Relaxed surfaces of Te3La3PtPdK (P-3m1)

Miller indices refer to the conventional cell with roughly a = 4.6 Å, c = 31.6 Å. A slab's termination, or an adsorbate's site, needn't be the most stable one. Unless it was free, the lattice is the bulk crystal's, which may come from another functional.

A (0001) slab with La2Te3 beyond the crystal's formula (K2La8Pd2Pt2Te9), relaxed in r2SCAN+rVV10:
23
Lattice="4.5624 0 0 -2.2812 3.9512 0 0 0 55.0548" pbc="T T F"
Te 0 2.634 7.803
La 2.281 1.317 9.437
Te 0 0 11.532
La 0 2.634 13.487
Te 2.281 1.317 15.288
K 0 0 17.633
Te 0 2.634 19.872
La 2.281 1.317 21.749
Pt 0 0 23.572
Pd 0 2.634 23.835
La 2.281 1.317 25.413
Te 0 0 27.527
La 0 2.634 29.642
Pd 2.281 1.317 31.22
Pt 0 0 31.483
La 0 2.634 33.306
Te 2.281 1.317 35.183
K 0 0 37.421
Te 0 2.634 39.767
La 2.281 1.317 41.568
Te 0 0 43.523
La 0 2.634 45.618
Te 2.281 1.317 47.251

A (0001) slab with K2La4Te6 beyond the crystal's formula (K6La16Pd4Pt4Te18), relaxed in r2SCAN+rVV10:
48
Lattice="4.5624 0 0 0 7.9023 0 0 0 59.6976" pbc="T T F"
K 0 7.89 8.23
Te 0 2.667 10.121
Te 2.281 6.518 10.135
La 2.281 1.324 11.93
La 0 5.23 11.982
Te 2.281 3.927 13.891
Te 0 7.892 13.868
La 0 2.616 15.805
La 2.281 6.569 15.8
Te 2.281 1.295 17.621
Te 0 5.255 17.616
K 2.281 3.936 19.935
K 0 7.886 19.939
Te 0 2.621 22.197
Te 2.281 6.572 22.199
La 2.281 1.305 24.065
La 0 5.255 24.066
Pt 2.281 3.944 25.904
Pt 0 7.896 25.904
Pd 0 2.628 26.145
Pd 2.281 6.579 26.145
La 2.281 1.315 27.732
La 0 5.265 27.732
Te 0 0 29.849
Te 2.281 3.951 29.849
La 0 2.637 31.965
La 2.281 6.588 31.965
Pd 2.281 1.324 33.552
Pd 0 5.275 33.552
Pt 0 0.007 33.794
Pt 2.281 3.958 33.794
La 0 2.648 35.632
La 2.281 6.598 35.633
Te 2.281 1.33 37.499
Te 0 5.281 37.5
K 0 0.016 39.759
K 2.281 3.966 39.762
Te 0 2.647 42.082
Te 2.281 6.608 42.077
La 2.281 1.333 43.897
La 0 5.286 43.892
Te 0 0.01 45.83
Te 2.281 3.975 45.807
La 0 2.673 47.716
La 2.281 6.579 47.768
Te 2.281 1.384 49.563
Te 0 5.236 49.576
K 0 0.013 51.467

A (0001) slab with La2Pd2Pt2 beyond the crystal's formula (K6La20Pd8Pt8Te18), relaxed in r2SCAN+rVV10:
60
Lattice="4.5624 0 0 0 7.9023 0 0 0 67.3757" pbc="T T F"
K 0 0.016 8.168
Te 0 2.686 10.092
Te 2.281 6.565 10.111
La 2.281 1.366 11.948
La 0 5.254 11.977
Pd 0 2.646 13.843
Pd 2.281 6.608 13.814
Pt 0 0.013 13.928
Pt 2.281 3.972 13.927
La 2.281 1.327 15.62
La 0 5.294 15.621
Te 0 0.017 17.714
Te 2.281 3.969 17.702
La 0 2.653 19.838
La 2.281 6.599 19.841
Pd 2.281 1.333 21.387
Pd 0 5.285 21.395
Pt 0 0.017 21.682
Pt 2.281 3.966 21.68
La 0 2.646 23.505
La 2.281 6.599 23.506
Te 2.281 1.329 25.375
Te 0 5.28 25.374
K 0 0.008 27.628
K 2.281 3.959 27.629
Te 0 2.637 29.948
Te 2.281 6.588 29.948
La 2.281 1.319 31.761
La 0 5.27 31.761
Te 0 0 33.688
Te 2.281 3.951 33.688
La 0 2.633 35.615
La 2.281 6.584 35.615
Te 2.281 1.314 37.428
Te 0 5.266 37.428
K 2.281 3.943 39.747
K 0 7.895 39.747
Te 0 2.623 42.002
Te 2.281 6.573 42
La 2.281 1.303 43.869
La 0 5.256 43.87
Pt 2.281 3.936 45.695
Pt 0 7.885 45.693
Pd 0 2.617 45.981
Pd 2.281 6.57 45.989
La 2.281 1.303 47.534
La 0 5.249 47.537
Te 2.281 3.933 49.674
Te 0 7.885 49.662
La 0 2.608 51.755
La 2.281 6.575 51.756
Pt 2.281 3.93 53.449
Pt 0 7.89 53.447
Pd 0 5.256 53.532
Pd 2.281 1.295 53.561
La 0 2.649 55.399
La 2.281 6.536 55.428
Te 2.281 1.337 57.265
Te 0 5.217 57.283
K 0 7.887 59.208

A (0001) slab with K2La2Te3 beyond the crystal's formula (K4La8Pd2Pt2Te9), relaxed in r2SCAN+rVV10:
25
Lattice="4.5624 0 0 -2.2812 3.9512 0 0 0 59.6976" pbc="T T F"
K 0 0 8.001
Te 0 2.634 10.122
La 2.281 1.317 12.007
Te 0 0 13.895
La 0 2.634 15.801
Te 2.281 1.317 17.622
K 0 0 19.936
Te 0 2.634 22.206
La 2.281 1.317 24.069
Pt 0 0 25.918
Pd 0 2.634 26.129
La 2.281 1.317 27.731
Te 0 0 29.849
La 0 2.634 31.967
Pd 2.281 1.317 33.569
Pt 0 0 33.78
La 0 2.634 35.628
Te 2.281 1.317 37.492
K 0 0 39.762
Te 0 2.634 42.075
La 2.281 1.317 43.897
Te 0 0 45.802
La 0 2.634 47.691
Te 2.281 1.317 49.576
K 0 0 51.696
